Relaxed structures: amorphous Al56Si44 oxynitride with 32% N

A learned potential made each cell by melting and quenching, and set its density. DFT then relaxed only the atoms.

A cell of the glass (Al18N16O33Si15), relaxed in r2SCAN:
82
Lattice="9.9256 0 0 0 9.9256 0 0 0 9.9256" pbc="T T T"
Si 5.945 4.234 0.106
Si 7.311 7.104 0.13
N 4.554 8.794 0.054
Si 8.607 2.476 0.249
N 8.844 6.402 0.181
N 1.62 7.481 0.354
Si 0.978 9.045 0.703
Si 6.03 9.511 0.711
Si 3.729 0.216 0.772
N 9.771 3.505 0.887
Si 1.487 3.872 1.021
O 8.454 1.288 1.319
N 2.21 0.063 1.398
O 3.684 5.944 1.397
Al 9.273 5.222 1.471
N 6.966 8.27 1.465
O 5.417 4.018 1.625
N 5.1 0.696 1.736
O 1.115 5.3 1.876
Al 2.145 6.71 1.865
N 2.764 3.267 1.978
O 0.116 9.029 2.138
Si 3.997 4.477 2.232
Al 9.258 0.596 2.642
O 8.392 5.751 2.82
O 2.113 7.678 3.287
Al 1.735 9.505 3.255
O 0.79 1.259 3.41
Al 2.283 2.218 3.42
Al 7.088 8.529 3.439
Si 4.989 0.792 3.495
O 4.059 4.915 3.742
O 3.309 0.761 3.777
O 5.65 9.336 4.003
O 8.317 9.847 3.973
O 5.572 2.137 4.237
Si 8.283 5.807 4.411
O 7.469 7.27 4.73
O 2.242 3.25 4.836
O 7.499 4.463 4.86
Al 1.366 7.235 4.875
O 0.865 8.96 4.97
N 9.874 6.011 5.188
Al 6.229 3.357 5.345
Al 3.376 4.772 5.333
Al 9.333 9.823 5.466
O 2.882 6.584 5.58
O 9.82 1.583 6.148
O 4.987 4.399 6.171
Al 1.458 2.959 6.366
O 7.277 2.619 6.818
O 2.317 4.492 6.844
Si 9.563 5.592 6.815
O 5.537 7.04 6.817
Al 3.8 7.495 6.824
Al 7.24 7.565 6.767
O 8.262 9.184 6.751
O 9.752 3.845 6.999
O 3.154 9.048 7.009
Si 8.845 2.465 7.149
O 8.052 6.013 7.122
O 5.231 1.198 7.298
O 2.602 2.098 7.454
Al 3.69 0.596 7.584
Al 5.203 5.395 7.716
N 0.714 6.24 7.983
Si 2.176 5.38 8.218
N 3.596 6.291 8.289
Al 6.202 2.108 8.398
O 9.012 1.728 8.619
Al 8.25 9.553 8.587
O 7.285 8.013 8.662
Si 3.319 2.892 8.815
N 4.88 3.611 8.759
Si 0.201 7.226 9.324
N 9.834 8.962 9.272
O 6.795 0.474 9.38
O 3.544 1.337 9.424
N 2.173 4.054 9.37
N 7.219 3.23 9.634
N 6 5.949 9.648
Al 4.307 6.961 9.878

A cell of the glass (Al19N15O34Si14), relaxed in r2SCAN:
82
Lattice="9.8972 0 0 0 9.8972 0 0 0 9.8972" pbc="T T T"
Si 8.398 5.072 0.214
O 7.218 6.148 0.279
O 0.306 2.785 0.541
O 3.839 7.15 0.467
N 1.275 8.798 0.488
O 7.348 3.682 0.574
Al 1.84 3.618 0.836
Al 2.082 6.864 0.777
N 8.756 0.45 0.932
Al 4.101 1.412 0.909
N 6.381 8.665 0.992
O 2.011 5.237 1.64
O 9.243 5.208 1.566
Al 4.744 8.201 1.622
O 3.186 2.782 1.7
N 3.705 9.698 1.688
O 6.175 1.689 1.818
Al 7.242 0.107 1.908
Si 2.086 9.269 2.033
Si 6.671 3.22 2.136
O 2.043 7.607 2.514
N 5.488 4.194 2.753
O 1.478 0.496 2.991
O 4.891 7.206 3.125
O 8.04 3.398 3.186
Al 3.852 3.521 3.186
Si 8.855 5.085 3.152
Al 1.948 5.973 3.412
O 7.609 6 3.503
Al 5.906 5.777 3.585
O 7.444 9.784 3.638
N 0.362 5.225 4.023
O 3.141 4.811 4.165
O 3.738 2.138 4.398
Al 1.907 1.251 4.526
O 9.728 8.689 4.478
O 1.096 2.757 4.83
Al 4.335 7.498 4.791
Si 8.433 9.553 4.887
Al 7.867 2.754 4.983
O 2.571 7.035 5.034
O 6.18 2.581 5.33
O 5.369 6.031 5.319
O 8.723 1.281 5.445
Si 0.52 4.164 5.385
Al 1.196 8.324 5.548
Si 4.658 2.408 5.743
O 4.844 8.771 5.745
N 2.073 0.003 5.813
N 8.797 3.972 5.962
Al 3.183 5.241 6.009
N 8.004 9.147 6.52
O 3.98 3.646 6.619
N 1.471 4.851 6.618
Al 3.663 9.648 6.586
O 7.817 6.428 6.917
O 0.355 7.606 6.93
O 4.348 1.363 6.972
Al 5.872 6.05 7.134
Al 8.652 0.825 7.274
Si 8.257 4.819 7.297
Si 8.706 7.831 7.292
O 4.04 6.093 7.376
N 6.675 4.433 7.848
O 3.226 8.848 8.14
Al 3.63 2.693 8.234
Si 1.223 5.045 8.259
O 5.821 7.404 8.455
N 0.187 0.537 8.591
N 7.957 2.026 8.563
Al 3.95 7.312 8.621
N 9.358 4.91 8.67
Si 6.671 3.096 8.885
Al 1.981 9.858 8.93
O 2.279 3.856 8.966
O 1.777 6.368 9.009
N 8.511 8.103 9.016
O 2.992 1.373 9.319
O 5.136 2.655 9.309
Si 9.25 1.68 9.733
Si 6.957 7.692 9.671
Si 9.548 9.208 9.836

A cell of the glass (Al18N16O33Si15), relaxed in r2SCAN:
82
Lattice="9.9256 0 0 0 9.9256 0 0 0 9.9256" pbc="T T T"
N 8.783 3.344 0.319
N 8.679 8.57 0.259
O 1.537 6.074 0.456
Al 7.495 7.074 0.614
O 5.58 9.613 0.569
O 5.478 2.624 0.706
Al 0.176 4.964 0.801
N 3.848 7.56 1.129
Al 2.034 7.719 1.093
O 7.007 5.254 1.296
O 3.665 4.623 1.46
N 1.232 9.553 1.489
Al 8.809 2.073 1.74
Si 9.46 9.055 1.714
Si 4.4 3.146 1.777
Al 6.606 9.655 2.008
O 8.328 0.366 2.085
O 3.318 2.042 2.08
O 6.835 7.963 2.444
Al 3.65 6.286 2.476
Al 1.933 1.122 2.592
N 0.473 2.188 2.601
O 9.875 5.07 2.631
O 9.467 7.8 2.701
O 2.033 6.943 2.796
Al 6.828 4.671 2.926
O 7.811 3.073 3.065
O 5.354 3.585 3.06
O 5.829 0.732 3.162
Al 9.711 3.528 3.523
Al 0.51 6.592 3.545
O 2.758 0.254 3.993
Al 6.171 2.328 4.046
O 4.213 5.877 4.059
Si 6.814 7.679 4.141
N 7.049 5.953 4.222
Al 4.567 0.037 4.44
N 5.245 8.225 4.738
O 7.959 8.574 4.933
O 0.851 5.646 5.112
O 9.439 3.417 5.21
O 5.173 1.487 5.269
Si 4.481 6.787 5.393
N 0.739 8.22 5.42
Al 1.693 9.858 5.421
O 6.398 3.609 5.514
N 0.03 0.697 5.716
Si 6.83 5.213 5.785
Si 9.198 9.053 5.951
Si 1.442 6.867 6.109
O 3.037 6.998 6.141
Si 9.253 2.126 6.293
Al 9.78 4.753 6.524
O 2.976 0.113 6.565
O 7.718 1.701 6.574
O 8.182 5.391 6.615
N 5.52 6.003 6.583
Al 6.021 2.107 6.676
N 0.008 3.156 7.513
O 0.702 6.263 7.462
N 8.863 8.761 7.617
Si 3.729 0.327 7.961
N 4.966 1.455 7.982
Si 5.461 5.797 8.329
O 4.172 8.765 8.5
O 6.532 4.518 8.672
O 3.951 5.287 8.675
Al 9.693 7.368 8.677
Si 8.588 9.825 8.933
Si 0.116 2.733 9.116
O 2.694 0.768 9.199
O 1.317 8.346 9.231
N 0.046 0.994 9.298
O 7.44 0.965 9.26
N 6.041 7.074 9.362
Al 5.776 1.29 9.559
Si 1.37 0.009 9.69
N 8.822 5.946 9.675
O 1.343 3.7 9.793
Si 7.707 4.63 9.793
Al 2.75 4.912 9.826
Si 4.846 8.176 9.86

A cell of the glass (Al17N15O31Si14), relaxed in r2SCAN:
77
Lattice="9.7168 0 0 0 9.7168 0 0 0 9.7168" pbc="T T T"
O 7.208 2.223 0.027
Si 5.585 2.082 0.141
O 7.563 9.36 0.112
O 1.379 0.481 0.184
Al 8.107 3.867 0.161
O 3.18 8.064 0.203
N 2.201 3.117 0.406
Al 5.93 8.569 0.453
O 3.811 5.685 0.774
O 5.27 0.572 0.986
Si 1.29 1.87 1.114
O 9.418 2.268 1.051
N 0.452 7.26 1.073
Al 8.109 1.066 1.204
O 5.135 3.187 1.271
Al 3.536 4.005 1.251
Si 2.056 7.677 1.264
O 7.582 4.349 1.829
O 5.395 7.637 1.98
O 8.999 9.699 2.35
O 1.69 1.447 2.634
O 7.046 1.665 2.565
Al 4.017 6.277 2.594
Al 9.208 7.935 2.612
N 2.614 7.482 2.846
Al 5.535 0.806 2.889
Al 6.322 3.272 2.86
O 3.595 4.51 3.003
Si 8.016 5.258 3.127
N 7.719 6.948 3.114
O 9.65 5.24 3.358
Si 6.18 7.559 3.439
Al 0.46 0.62 3.549
O 4.811 2.239 3.613
N 6.04 9.146 4.044
N 7.075 4.335 4.196
O 5.074 6.51 4.189
N 0.445 8.575 4.275
Al 3.477 3.221 4.404
Si 1.953 7.759 4.429
O 1.636 3.678 4.714
Si 0.675 5.01 4.779
O 0.098 1.298 5.174
O 3.012 8.765 5.236
N 1.666 6.295 5.301
O 2.752 1.767 5.518
Si 6.275 9.571 5.661
O 4.48 3.9 5.778
O 9.22 4.472 5.842
Si 7.511 4.367 5.857
Al 5.022 5.641 5.928
Al 9.336 9.4 5.855
Si 3.389 0.375 6.124
Al 1.146 2.554 6.079
N 5.037 0.764 6.26
O 7.042 2.964 6.527
N 7.627 9.162 6.471
N 6.713 5.722 6.581
Al 5.366 2.58 6.808
Al 2.166 5.924 7.027
O 3.885 6.262 7.231
O 1.976 4.225 7.385
O 2.677 0.147 7.566
O 0.149 9.297 7.623
N 0.78 2.151 7.861
Al 8.177 8.728 8.231
Si 1.286 0.608 8.278
Si 6.939 6.188 8.263
O 1.492 6.684 8.414
O 4.863 2.354 8.479
N 8.45 6.971 8.496
Si 1.223 3.595 8.721
N 5.779 7.375 8.833
Al 4.064 6.789 9.005
O 6.86 4.792 9.065
Si 0.112 6.352 9.242
N 9.7 4.631 9.303

A cell of the glass (Al19N15O34Si14), relaxed in r2SCAN:
82
Lattice="9.8972 0 0 0 9.8972 0 0 0 9.8972" pbc="T T T"
O 8.855 0.713 0.071
O 1.978 4.747 0.09
Al 7.892 6.763 0.051
Al 0.02 8.881 0.216
N 3.51 2.078 0.27
O 0.951 2.378 0.264
O 6.899 8.287 0.318
N 4.375 9.229 0.572
Si 2.332 3.284 0.727
O 5.649 4.505 1.107
Si 4.15 7.562 1.14
Al 9.309 2.183 1.221
Si 3.975 0.87 1.404
O 8.27 3.444 1.692
O 2.638 7.246 1.698
N 7.757 6.432 1.93
O 2.484 0.476 2.125
Al 7.122 4.673 2.098
N 0.137 8.74 2.102
Al 6.712 7.982 2.234
N 2.65 3.511 2.44
O 5.111 7.402 2.393
N 4.959 1.561 2.64
Al 9.419 6.928 2.577
Al 1.92 8.685 2.584
Al 2.293 5.446 2.713
O 0.651 5.713 2.838
O 0.077 1.824 2.909
N 7.159 9.567 3.035
Al 4.533 3.365 3.103
Al 1.903 1.853 3.288
Al 8.914 9.428 3.484
O 6.166 4.304 3.57
Si 6.036 0.743 3.783
O 3.439 5.637 3.99
O 8.996 7.784 4.214
O 2.571 8.558 4.156
Al 8.902 2.255 4.412
N 7.01 2.038 4.577
N 2.583 1.306 4.864
O 9.248 0.555 4.959
N 5.053 9.826 5.048
Si 6.289 3.515 5.069
Si 3.28 9.642 5.119
N 4.519 3.543 5.204
O 9.854 3.432 5.295
Si 3.749 5.134 5.492
O 0.073 6.044 5.666
Si 9.083 7.367 5.806
Al 3.496 2.239 6.109
O 2.253 4.646 6.135
O 7.147 4.217 6.24
Si 0.602 4.622 6.176
O 7.578 7.202 6.348
O 4.714 6.111 6.354
Si 9.238 0.251 6.602
Al 5.896 0.171 6.683
N 0.058 8.581 6.69
O 2.818 9.176 6.687
O 4.905 1.567 7.198
Al 6.099 6.824 7.19
N 7.681 0.416 7.266
O 0.192 1.36 7.386
Si 1.593 8.467 7.514
O 2.65 2.375 7.706
Al 7.914 4.331 7.821
O 9.836 4.685 7.759
O 5.623 8.577 7.894
O 1.922 6.975 7.985
Al 1.431 1.442 8.582
Al 4.26 2.465 8.576
O 4.729 4.117 8.557
O 7.867 2.843 8.73
N 6.863 5.739 8.708
Si 7.747 1.245 8.757
O 1.367 9.49 8.933
Al 0.946 5.901 8.982
O 6.258 0.838 9.4
Si 5.755 9.178 9.446
Si 5.408 5.165 9.544
N 9.619 7.12 9.652
O 4.526 6.555 9.803

A cell of the glass (Al17N15O31Si14), relaxed in r2SCAN:
77
Lattice="9.7168 0 0 0 9.7168 0 0 0 9.7168" pbc="T T T"
Si 3.215 1.767 0.142
N 8.22 7.122 0.221
N 5.356 6.223 0.325
O 2.996 3.372 0.364
O 8.901 0.082 0.529
Al 4.615 4.426 0.536
Al 1.71 4.493 0.628
Al 3.606 7.408 0.583
O 1.513 8.156 0.551
Al 0.242 6.896 0.722
Al 0.905 0.039 0.849
O 6.308 0.95 0.974
Si 6.898 6.569 1.118
O 2.741 5.782 1.269
Al 8.523 3.825 1.508
N 3.791 1.2 1.668
O 0.647 3.741 1.804
Al 7.833 0.456 2.036
N 5.382 3.523 1.978
Si 5.314 1.843 2.109
N 7.462 5.243 2.063
O 6.304 7.796 2.105
O 1.331 0.712 2.44
N 8.507 2.212 2.633
O 0.452 6.817 2.588
N 3.503 7.907 2.553
Al 2.99 0.001 2.85
Al 2.287 6.445 2.929
Al 0.678 2.352 3
O 8.548 8.949 3.041
Si 6.19 4.667 3.053
Si 5.097 7.471 3.181
O 5.139 5.859 3.391
N 6.192 1.234 3.479
Si 9.236 7.695 3.781
Si 7.44 2.352 3.993
O 2.467 5.2 4.031
N 6.792 3.895 4.432
O 3.52 0.478 4.497
O 1.543 2.652 4.505
O 5.389 8.227 4.538
O 8.226 6.859 4.725
O 0.747 8.268 4.692
Al 5.321 0.199 4.766
O 8.266 2.296 5.42
Al 2.469 4.169 5.389
Al 2.517 1.532 5.529
O 6.304 0.466 6.138
Si 7.436 3.66 6.06
N 3.53 2.844 6.247
Al 7.692 6.689 6.425
Al 0.538 8.685 6.36
O 1.324 0.625 6.55
O 2.087 5.289 6.66
O 6.269 2.962 6.941
N 8.316 4.902 6.893
Si 7.515 0.164 7.082
N 8.454 8.415 7.063
O 6.051 6.642 7.216
Si 4.708 2.979 7.463
O 1.34 7.715 7.492
O 8.613 1.138 7.764
Al 0.572 1.592 7.838
O 0.644 3.273 7.783
Si 1.941 6.296 7.847
Si 9.305 4.421 8.245
Si 5.065 6.007 8.316
N 4.718 4.375 8.407
O 3.444 6.695 8.493
O 6.675 9.452 8.536
N 4.494 1.64 8.7
Al 8.228 8.624 9.013
N 0.815 5.555 9.077
Si 5.389 0.332 9.372
O 1.686 1.181 9.391
O 8.471 3.832 9.501
O 4.4 8.862 9.675
